Relaxed surfaces of CaScGe (I4/mmm)

Miller indices refer to the conventional cell with roughly a = 4.3 Å, c = 15.8 Å. A slab's termination, or an adsorbate's site, needn't be the most stable one. Unless it was free, the lattice is the bulk crystal's, which may come from another functional.

A (001) slab (2 Ca, 2 Ge and 2 Sc atoms), relaxed in RPBE:
6
Lattice="4.4177 0 0 0 4.4177 0 0 0 20.5887" pbc="T T F"
Ca 0 0 7.563
Ge 2.209 2.209 8.349
Sc 2.209 0 10.294
Sc 0 2.209 10.294
Ge 2.209 2.209 12.24
Ca 0 0 13.025

A (001) slab with O added as an adsorbate (4 Ca, 4 Ge, 1 O and 4 Sc atoms), relaxed in RPBE with the first 8 atoms held:
13
Lattice="4.4177 4.4177 0 -4.4177 4.4177 0 0 0 20.5887" pbc="T T F"
Ca 0 0 6.313
Ca 0 4.418 6.313
Ge -2.209 2.209 7.099
Ge 2.209 2.209 7.099
Sc 0 2.209 9.044
Sc -2.209 4.418 9.044
Sc 2.209 4.418 9.044
Sc 0 6.627 9.044
Ge 2.206 6.627 10.823
Ge -2.165 6.627 10.981
Ca -0.17 0.306 11.923
Ca -0.17 4.112 11.923
O -1.249 2.209 12.499

A (001) slab with O added as an adsorbate (4 Ca, 4 Ge, 1 O and 4 Sc atoms), relaxed in RPBE with the first 8 atoms held:
13
Lattice="4.4177 4.4177 0 -4.4177 4.4177 0 0 0 20.5887" pbc="T T F"
Ca 0 0 6.313
Ca 0 4.418 6.313
Ge -2.209 2.209 7.099
Ge 2.209 2.209 7.099
Sc 0 2.209 9.044
Sc -2.209 4.418 9.044
Sc 2.209 4.418 9.044
Sc 0 6.627 9.044
Ge 2.213 2.213 10.83
Ge 2.202 6.619 11.001
Ca -0.04 4.378 11.837
Ca 0.241 0.241 11.97
O 1.745 1.745 12.586

A (001) slab (4 Ca, 4 Ge and 4 Sc atoms), relaxed in RPBE with the first 8 atoms held:
12
Lattice="4.4177 4.4177 0 -4.4177 4.4177 0 0 0 20.5887" pbc="T T F"
Ca 0 0 6.313
Ca 0 4.418 6.313
Ge -2.209 2.209 7.099
Ge 2.209 2.209 7.099
Sc 0 2.209 9.044
Sc -2.209 4.418 9.044
Sc 2.209 4.418 9.044
Sc 0 6.627 9.044
Ge -2.208 2.209 10.994
Ge 2.207 2.209 10.994
Ca 0 4.418 11.785
Ca 4.417 4.417 11.785
